Relaxed structures from a DFT study of the reaction O-H* + SiMe3(NHSiMe3) → O-SiMe2(NHSiMe3)* + CH4 (first ligand exchange) on α-cristobalite SiO2(101) with 4.9 single silanols per nm²

They can include metastable forms, forms that only their symmetry keeps from distorting, and reference structures, such as a clean host or a free molecule. Many lattices were held, and may come from another functional. Learned potentials proposed many of the starting structures, and made any amorphous part.

A slab (5 C, 31 H, 1 N, 64 O and 34 Si atoms), relaxed in r2SCAN+rVV10 with the first 40 atoms held:
135
Lattice="12.8567 0 0 -2.0524 12.6918 0 0 0 27.5" pbc="T T F"
H 7.08 2.814 6
H 3.353 5.987 6
H -0.375 9.16 6
H 8.755 12.333 6
H 1.73 0.184 6.474
H 10.859 3.357 6.474
H 7.132 6.53 6.474
H 3.405 9.703 6.474
O 5.86 1.102 7.332
O 2.133 4.275 7.332
O 11.262 7.448 7.332
O 7.535 10.621 7.332
Si 6.589 2.542 7.355
Si 2.862 5.715 7.355
Si -0.866 8.888 7.355
Si 8.264 12.061 7.355
Si 2.254 0.295 7.843
O 9.267 0.518 7.773
Si 11.383 3.467 7.843
O 5.539 3.691 7.773
Si 7.656 6.64 7.843
O 1.812 6.864 7.773
Si 3.929 9.813 7.843
O 10.941 10.037 7.773
O 0 2.816 7.898
O 9.129 5.989 7.898
O 5.402 9.162 7.898
O 1.675 12.335 7.898
Si 5.232 0.017 8.345
O 2.383 1.84 8.29
Si 1.505 3.19 8.345
O 11.512 5.013 8.29
Si 10.634 6.363 8.345
O 7.785 8.186 8.29
Si 6.907 9.536 8.345
O 4.058 11.358 8.29
O 7.806 2.577 8.414
O 4.078 5.75 8.414
O 0.351 8.923 8.414
O 9.481 12.096 8.414
Si 10.773 11.237 8.848
Si 9.11 1.721 8.853
O 10.409 2.679 8.865
Si 5.378 4.893 8.857
O 6.682 5.847 8.865
Si 1.65 8.066 8.856
O 2.954 9.02 8.866
O -0.773 12.184 8.869
O 5.24 0.623 9.845
O 1.532 3.841 9.817
O 10.672 7.007 9.821
O 6.942 10.174 9.824
O 10.492 10.66 10.329
O 8.952 1.152 10.358
O 5.192 4.332 10.363
O 1.457 7.499 10.359
O 0.15 2.116 11.228
O 9.21 5.326 11.209
O 5.481 8.506 11.23
Si 4.606 0.394 11.313
Si 0.883 3.562 11.261
Si 9.997 6.741 11.255
Si 6.278 9.917 11.265
O 1.761 11.673 11.329
O -0.174 4.737 11.604
O 8.969 7.938 11.593
O 5.267 11.129 11.603
O 3.611 1.616 11.659
Si 11.04 10.818 11.84
Si 9.441 1.371 11.89
Si 5.671 4.537 11.9
Si 1.923 7.687 11.9
O -0.352 10.151 11.918
O 7.147 3.929 12.138
O 3.406 7.094 12.129
O 10.914 0.77 12.155
O 9.536 2.936 12.276
O 5.786 6.103 12.291
O 2.016 9.242 12.331
O -1.652 12.371 12.257
O 5.795 0.409 12.418
Si 12.479 1.09 12.377
O 2.049 3.622 12.375
Si 8.693 4.308 12.368
O 11.151 6.747 12.389
Si 4.948 7.481 12.375
O 7.434 9.925 12.396
Si 1.134 10.597 12.37
Si -0.391 5.871 12.743
O 8.387 0.586 12.829
Si 3.355 2.755 12.791
O 0.886 6.861 12.832
Si 8.748 9.05 12.751
O 10.026 10.04 12.839
Si 5.086 12.257 12.75
O 4.635 3.751 12.86
O -0.099 1.773 13.832
O 8.921 5.027 13.818
O 5.15 8.202 13.829
O 1.112 11.239 13.83
H 0.836 1.803 14.1
O 2.958 2.103 14.212
H 9.826 4.974 14.161
O -0.745 5.159 14.167
H 8.697 7.391 14.25
H 6.053 8.175 14.179
O 8.413 8.31 14.164
H 4.912 10.588 14.226
O 4.893 11.553 14.205
H -0.373 4.283 14.323
H 3.532 1.395 14.639
H 3.171 12.647 14.907
H 5.822 2.908 15.314
Si 1.325 11.482 15.44
N 4.427 0.172 15.512
H 7.097 1.716 15.604
H 3.019 9.691 15.66
H 1.331 0.125 15.845
H 1.4 9.083 16.004
H -1.035 11.083 15.973
C 6.288 2.281 16.081
C 2.071 9.936 16.148
C -0.313 11.871 16.211
H 6.746 2.943 16.821
Si 5.045 1.127 16.855
H 3.113 2.677 16.893
H 2.263 10.034 17.22
H -0.245 11.934 17.301
C 3.629 2.057 17.631
H 4.601 12.119 17.673
C 5.872 0.042 18.13
H 2.893 1.384 18.08
H 3.997 2.714 18.425
H 3.105 12.061 18.614
H 6.338 0.644 18.917

A slab (5 C, 31 H, 1 N, 64 O and 34 Si atoms), relaxed in r2SCAN+rVV10 with the first 40 atoms held:
135
Lattice="12.8567 0 0 -2.0524 12.6918 0 0 0 27.5" pbc="T T F"
H 7.08 2.814 6
H 3.353 5.987 6
H -0.375 9.16 6
H 8.755 12.333 6
H 1.73 0.184 6.474
H 10.859 3.357 6.474
H 7.132 6.53 6.474
H 3.405 9.703 6.474
O 5.86 1.102 7.332
O 2.133 4.275 7.332
O 11.262 7.448 7.332
O 7.535 10.621 7.332
Si 6.589 2.542 7.355
Si 2.862 5.715 7.355
Si -0.866 8.888 7.355
Si 8.264 12.061 7.355
Si 2.254 0.295 7.843
O 9.267 0.518 7.773
Si 11.383 3.467 7.843
O 5.539 3.691 7.773
Si 7.656 6.64 7.843
O 1.812 6.864 7.773
Si 3.929 9.813 7.843
O 10.941 10.037 7.773
O 0 2.816 7.898
O 9.129 5.989 7.898
O 5.402 9.162 7.898
O 1.675 12.335 7.898
Si 5.232 0.017 8.345
O 2.383 1.84 8.29
Si 1.505 3.19 8.345
O 11.512 5.013 8.29
Si 10.634 6.363 8.345
O 7.785 8.186 8.29
Si 6.907 9.536 8.345
O 4.058 11.358 8.29
O 7.806 2.577 8.414
O 4.078 5.75 8.414
O 0.351 8.923 8.414
O 9.481 12.096 8.414
Si 10.773 11.237 8.848
Si 9.11 1.721 8.853
O 10.409 2.679 8.865
Si 5.378 4.893 8.856
O 6.681 5.847 8.865
Si 1.65 8.066 8.856
O 2.954 9.02 8.866
O -0.773 12.184 8.869
O 5.241 0.624 9.844
O 1.532 3.839 9.818
O 10.672 7.008 9.821
O 6.941 10.174 9.824
O 10.492 10.66 10.329
O 8.952 1.152 10.358
O 5.191 4.331 10.362
O 1.458 7.502 10.36
O 0.146 2.117 11.23
O 9.209 5.328 11.207
O 5.478 8.507 11.231
Si 4.604 0.393 11.311
Si 0.883 3.561 11.262
Si 9.996 6.742 11.254
Si 6.276 9.918 11.265
O 1.758 11.672 11.318
O -0.172 4.739 11.604
O 8.969 7.939 11.592
O 5.268 11.131 11.603
O 3.609 1.615 11.658
Si 11.038 10.819 11.841
Si 9.439 1.373 11.889
Si 5.67 4.536 11.899
Si 1.922 7.691 11.902
O -0.354 10.152 11.921
O 7.146 3.929 12.134
O 3.404 7.098 12.134
O 10.911 0.77 12.157
O 9.536 2.938 12.274
O 5.783 6.103 12.289
O 2.014 9.245 12.334
O -1.655 12.371 12.258
O 5.79 0.405 12.419
Si 12.475 1.09 12.379
O 2.047 3.618 12.378
Si 8.692 4.309 12.365
O 11.15 6.746 12.389
Si 4.947 7.481 12.376
O 7.433 9.926 12.396
Si 1.133 10.602 12.367
Si -0.391 5.872 12.743
O 8.382 0.591 12.828
Si 3.355 2.752 12.792
O 0.884 6.864 12.833
Si 8.746 9.05 12.75
O 10.024 10.04 12.84
Si 5.084 12.259 12.75
O 4.635 3.749 12.86
O -0.103 1.771 13.836
O 8.918 5.028 13.816
O 5.155 8.199 13.831
O 1.116 11.258 13.821
H 0.831 1.795 14.106
O 2.964 2.1 14.215
H 9.823 4.974 14.16
O -0.744 5.158 14.167
H 6.06 8.174 14.176
O 8.407 8.309 14.162
H 4.922 10.591 14.231
O 4.896 11.557 14.207
H -0.369 4.283 14.324
H 8.695 7.391 14.251
H 3.539 1.395 14.642
H 3.189 12.656 14.935
H 5.78 2.951 15.399
Si 1.342 11.473 15.434
N 4.433 0.17 15.529
H 3.041 9.678 15.581
H 7.062 1.76 15.654
H 1.357 0.106 15.899
H 1.433 9.065 15.957
H -1.016 11.061 15.96
C 6.25 2.306 16.148
C 2.107 9.916 16.098
C -0.291 11.837 16.228
Si 5.011 1.125 16.889
H 3.063 2.653 16.892
H 6.705 2.95 16.907
H 2.328 9.994 17.166
H -0.22 11.856 17.319
C 3.568 2.035 17.639
H 4.581 12.144 17.733
H 2.829 1.354 18.07
C 5.828 0.046 18.176
H 3.913 2.692 18.443
H 3.063 12.045 18.636
H 6.262 0.65 18.98

A slab (5 C, 31 H, 1 N, 64 O and 34 Si atoms), relaxed in r2SCAN+rVV10 with the first 40 atoms held:
135
Lattice="12.8567 0 0 -2.0524 12.6918 0 0 0 27.5" pbc="T T F"
H 7.08 2.814 6
H 3.353 5.987 6
H -0.375 9.16 6
H 8.755 12.333 6
H 1.73 0.184 6.474
H 10.859 3.357 6.474
H 7.132 6.53 6.474
H 3.405 9.703 6.474
O 5.86 1.102 7.332
O 2.133 4.275 7.332
O 11.262 7.448 7.332
O 7.535 10.621 7.332
Si 6.589 2.542 7.355
Si 2.862 5.715 7.355
Si -0.866 8.888 7.355
Si 8.264 12.061 7.355
Si 2.254 0.295 7.843
O 9.267 0.518 7.773
Si 11.383 3.467 7.843
O 5.539 3.691 7.773
Si 7.656 6.64 7.843
O 1.812 6.864 7.773
Si 3.929 9.813 7.843
O 10.941 10.037 7.773
O 0 2.816 7.898
O 9.129 5.989 7.898
O 5.402 9.162 7.898
O 1.675 12.335 7.898
Si 5.232 0.017 8.345
O 2.383 1.84 8.29
Si 1.505 3.19 8.345
O 11.512 5.013 8.29
Si 10.634 6.363 8.345
O 7.785 8.186 8.29
Si 6.907 9.536 8.345
O 4.058 11.358 8.29
O 7.806 2.577 8.414
O 4.078 5.75 8.414
O 0.351 8.923 8.414
O 9.481 12.096 8.414
Si 1.648 8.065 8.85
Si 9.109 1.721 8.851
O 10.409 2.679 8.864
Si 5.379 4.892 8.851
O 6.68 5.849 8.866
O 2.954 9.018 8.869
Si 10.776 11.238 8.851
O -0.772 12.188 8.868
O 5.262 0.63 9.839
O 1.54 3.833 9.822
O 10.679 7.012 9.819
O 6.898 10.173 9.833
O 8.944 1.149 10.349
O 5.192 4.302 10.345
O 1.429 7.48 10.341
O 10.54 10.662 10.341
O 0.155 2.1 11.223
O 9.221 5.325 11.193
Si 4.627 0.371 11.299
Si 0.89 3.543 11.264
Si 10.007 6.74 11.253
O 5.483 8.515 11.282
Si 6.269 9.937 11.302
O 1.782 11.647 11.267
O 3.6 1.578 11.637
O -0.163 4.717 11.616
O 8.983 7.934 11.601
O 5.267 11.135 11.701
Si 9.439 1.367 11.878
Si 5.692 4.509 11.872
Si 1.928 7.644 11.87
Si 11.07 10.82 11.862
O -0.316 10.171 11.992
O 10.911 0.745 12.118
O 7.169 3.902 12.102
O 3.403 7.021 12.058
O 9.572 2.937 12.249
O 5.801 6.076 12.244
Si 8.711 4.296 12.344
O 2.049 9.198 12.301
Si 1.206 10.583 12.343
O -1.64 12.375 12.283
O 5.772 0.392 12.435
Si 12.464 1.081 12.369
O 2.056 3.587 12.385
O 11.166 6.735 12.384
Si 4.933 7.432 12.356
O 7.462 9.928 12.394
Si -0.385 5.855 12.748
O 8.383 0.621 12.828
Si 3.378 2.73 12.753
O 4.655 3.719 12.832
O 0.897 6.842 12.831
Si 8.766 9.049 12.758
O 10.052 10.032 12.843
Si 5.081 12.286 12.846
O -0.155 1.783 13.825
O 8.917 5.014 13.798
O 1.362 11.238 13.807
O 5.023 8.053 13.859
H 0.761 1.767 14.142
O 3.01 2.065 14.196
H 9.814 4.962 14.158
O -0.733 5.151 14.176
H 5.906 8.288 14.176
O 8.442 8.319 14.176
H -0.396 4.258 14.317
H 8.679 7.385 14.25
O 5.007 11.719 14.341
H 3.54 1.316 14.49
H 3.287 9.324 14.713
H 4.28 11.151 14.689
H 0.259 8.57 14.925
H -0.84 9.855 15.443
Si 1.506 10.655 15.354
N 3.09 9.965 15.486
C 0.148 9.415 15.614
H 6.244 9.37 16.04
H 2.5 0.026 16.128
H 4.087 7.013 16.118
H 4.258 0.105 16.382
C 1.327 12.146 16.443
H 0.163 9.009 16.63
H 5.843 10.874 16.85
Si 3.896 9.346 16.929
C 5.706 9.79 16.894
C 3.666 7.497 17.004
H 2.605 7.233 17.055
H 1.184 11.893 17.495
H 6.197 9.421 17.8
H 4.158 7.072 17.884
C 3.142 10.125 18.451
H 3.28 11.209 18.479
H 2.074 9.912 18.555
H 3.641 9.71 19.333

A slab (5 C, 31 H, 1 N, 64 O and 34 Si atoms), relaxed in r2SCAN+rVV10 with the first 40 atoms held:
135
Lattice="12.8567 0 0 -2.0524 12.6918 0 0 0 27.5" pbc="T T F"
H 7.08 2.814 6
H 3.353 5.987 6
H -0.375 9.16 6
H 8.755 12.333 6
H 1.73 0.184 6.474
H 10.859 3.357 6.474
H 7.132 6.53 6.474
H 3.405 9.703 6.474
O 5.86 1.102 7.332
O 2.133 4.275 7.332
O 11.262 7.448 7.332
O 7.535 10.621 7.332
Si 6.589 2.542 7.355
Si 2.862 5.715 7.355
Si -0.866 8.888 7.355
Si 8.264 12.061 7.355
Si 2.254 0.294 7.843
O 9.266 0.518 7.774
Si 11.383 3.467 7.843
O 5.539 3.691 7.774
Si 7.656 6.64 7.843
O 1.812 6.864 7.774
Si 3.929 9.813 7.843
O 10.942 10.037 7.774
O 0 2.816 7.898
O 9.129 5.989 7.898
O 5.402 9.162 7.898
O 1.675 12.335 7.898
Si 5.232 0.017 8.345
O 2.383 1.84 8.29
Si 1.505 3.19 8.345
O 11.512 5.013 8.29
Si 10.634 6.363 8.345
O 7.785 8.186 8.29
Si 6.907 9.536 8.345
O 4.058 11.358 8.29
O 7.806 2.577 8.414
O 4.078 5.75 8.414
O 0.351 8.923 8.414
O 9.48 12.096 8.414
Si 10.772 11.237 8.848
Si 9.11 1.72 8.853
O 10.409 2.679 8.865
Si 5.378 4.893 8.857
O 6.681 5.847 8.866
Si 1.65 8.066 8.857
O 2.955 9.02 8.867
O -0.773 12.184 8.87
O 5.245 0.625 9.844
O 1.533 3.835 9.821
O 10.674 7.01 9.82
O 6.94 10.175 9.824
O 10.487 10.658 10.327
O 8.952 1.151 10.358
O 5.189 4.331 10.363
O 1.458 7.505 10.362
O 0.148 2.114 11.237
O 9.214 5.323 11.2
O 5.484 8.503 11.232
Si 4.607 0.388 11.309
Si 0.888 3.557 11.267
Si 9.998 6.74 11.252
Si 6.278 9.916 11.265
O 1.762 11.667 11.308
O -0.164 4.737 11.611
O 8.968 7.933 11.592
O 5.268 11.127 11.608
O 3.608 1.607 11.659
Si 11.038 10.814 11.837
Si 9.44 1.37 11.89
Si 5.671 4.532 11.899
Si 1.923 7.693 11.904
O -0.353 10.147 11.907
O 7.15 3.929 12.13
O 3.405 7.1 12.135
O 10.911 0.765 12.158
O 9.538 2.935 12.273
O 5.78 6.098 12.292
O 2.013 9.247 12.34
O -1.654 12.365 12.255
O 5.789 0.4 12.421
Si 12.476 1.084 12.382
O 2.053 3.61 12.382
Si 8.696 4.308 12.36
O 11.152 6.744 12.387
Si 4.949 7.479 12.377
O 7.438 9.925 12.394
Si 1.13 10.602 12.357
Si -0.388 5.873 12.745
Si 8.748 9.046 12.75
O 8.381 0.589 12.828
Si 3.361 2.743 12.795
O 0.886 6.866 12.835
O 10.029 10.032 12.838
Si 5.084 12.257 12.754
O 4.642 3.738 12.86
O -0.103 1.755 13.842
O 8.922 5.031 13.809
O 5.159 8.197 13.832
O 1.1 11.272 13.807
H 0.831 1.778 14.114
O 2.972 2.091 14.219
H 9.826 4.976 14.155
O -0.746 5.166 14.172
H 6.064 8.17 14.176
O 8.405 8.306 14.16
H 4.934 10.592 14.239
O 4.896 11.557 14.212
H -0.355 4.302 14.345
H 8.696 7.388 14.251
H 3.54 1.385 14.651
H 3.194 12.651 14.991
Si 1.343 11.434 15.424
H 3.052 9.642 15.485
N 4.417 0.139 15.561
H 5.924 2.82 15.571
H 1.338 0.017 15.942
H 1.451 9.013 15.864
H 7.121 1.579 15.965
C 2.126 9.861 16.024
H -0.996 10.965 15.996
C -0.281 11.753 16.253
C 6.287 2.164 16.369
H 3.094 2.709 16.863
Si 4.927 1.047 16.981
H 2.362 9.904 17.091
H 6.686 2.798 17.166
H -0.184 11.766 17.343
C 3.481 2.029 17.627
H 4.312 11.957 17.939
H 2.658 1.385 17.952
C 3.508 12.597 18.317
H 3.787 2.627 18.49
H 2.716 11.947 18.701
H 5.956 0.472 19.166

A slab (5 C, 31 H, 1 N, 64 O and 34 Si atoms), relaxed in r2SCAN+rVV10 with the first 40 atoms held:
135
Lattice="12.8567 0 0 -2.0524 12.6918 0 0 0 27.5" pbc="T T F"
H 7.08 2.814 6
H 3.353 5.987 6
H -0.375 9.16 6
H 8.755 12.333 6
H 1.73 0.184 6.474
H 10.859 3.357 6.474
H 7.132 6.53 6.474
H 3.405 9.703 6.474
O 5.86 1.102 7.332
O 2.133 4.275 7.332
O 11.262 7.448 7.332
O 7.535 10.621 7.332
Si 6.589 2.542 7.355
Si 2.862 5.715 7.355
Si -0.866 8.888 7.355
Si 8.264 12.061 7.355
Si 2.254 0.294 7.843
O 9.266 0.518 7.774
Si 11.383 3.467 7.843
O 5.539 3.691 7.774
Si 7.656 6.64 7.843
O 1.812 6.864 7.774
Si 3.929 9.813 7.843
O 10.942 10.037 7.774
O 0 2.816 7.898
O 9.129 5.989 7.898
O 5.402 9.162 7.898
O 1.675 12.335 7.898
Si 5.232 0.017 8.345
O 2.383 1.84 8.29
Si 1.505 3.19 8.345
O 11.512 5.013 8.29
Si 10.634 6.363 8.345
O 7.785 8.186 8.29
Si 6.907 9.536 8.345
O 4.058 11.358 8.29
O 7.806 2.577 8.414
O 4.078 5.75 8.414
O 0.351 8.923 8.414
O 9.48 12.096 8.414
Si 10.773 11.237 8.848
Si 9.11 1.72 8.853
O 10.409 2.679 8.865
Si 5.378 4.893 8.857
O 6.681 5.848 8.866
Si 1.651 8.066 8.855
O 2.955 9.02 8.867
O -0.773 12.184 8.87
O 5.248 0.632 9.841
O 1.531 3.835 9.82
O 10.674 7.008 9.821
O 6.938 10.174 9.825
O 10.491 10.657 10.327
O 8.952 1.15 10.358
O 5.187 4.332 10.362
O 1.459 7.5 10.359
O 0.143 2.116 11.238
O 9.218 5.32 11.206
O 5.49 8.497 11.233
Si 4.606 0.387 11.302
Si 0.885 3.558 11.267
Si 9.999 6.738 11.255
Si 6.28 9.913 11.267
O 1.764 11.664 11.282
O -0.165 4.74 11.612
O 8.967 7.931 11.594
O 5.264 11.118 11.615
O 3.602 1.602 11.654
Si 11.041 10.814 11.838
Si 9.438 1.366 11.891
Si 5.67 4.528 11.898
Si 1.926 7.692 11.899
O -0.349 10.151 11.913
O 7.15 3.924 12.125
O 3.408 7.097 12.132
O 10.909 0.762 12.159
O 9.536 2.93 12.279
O 5.781 6.093 12.298
O 2.021 9.247 12.325
Si 1.141 10.605 12.343
O -1.655 12.366 12.254
O 5.785 0.396 12.416
Si 12.473 1.083 12.383
O 2.052 3.61 12.38
Si 8.695 4.304 12.363
O 11.154 6.746 12.388
Si 4.951 7.475 12.378
O 7.441 9.926 12.394
Si -0.386 5.876 12.747
O 8.378 0.583 12.826
Si 3.358 2.739 12.79
O 0.888 6.869 12.833
Si 8.75 9.045 12.751
O 10.032 10.03 12.838
Si 5.078 12.253 12.756
O 4.641 3.731 12.857
O -0.104 1.753 13.843
O 8.914 5.025 13.814
O 5.157 8.196 13.832
O 1.141 11.287 13.786
H 0.831 1.779 14.11
O 2.968 2.088 14.214
H 9.815 4.968 14.165
O -0.742 5.172 14.174
H 6.062 8.172 14.178
O 8.406 8.309 14.163
H 4.924 10.597 14.249
O 4.886 11.561 14.217
H 8.694 7.391 14.255
H -0.346 4.311 14.352
H 3.536 1.382 14.644
H 3.2 12.658 15.035
Si 1.336 11.443 15.409
H 3.031 9.642 15.491
N 4.405 0.149 15.578
H 5.711 2.93 15.554
H 1.307 0.016 15.853
H 1.429 9.027 15.888
H -1.018 10.963 15.873
H 6.999 1.791 15.969
C 2.108 9.874 16.032
C -0.321 11.752 16.173
C 6.121 2.315 16.362
H 2.867 2.58 16.855
Si 4.851 1.103 16.988
H 2.351 9.932 17.096
H 6.466 2.988 17.152
H -0.277 11.752 17.266
C 3.337 1.976 17.635
H 2.589 1.278 18.02
H 4.383 12.151 17.964
C 5.576 0.028 18.332
H 3.614 2.643 18.457
H 2.789 12.003 18.713
H 5.915 0.631 19.18
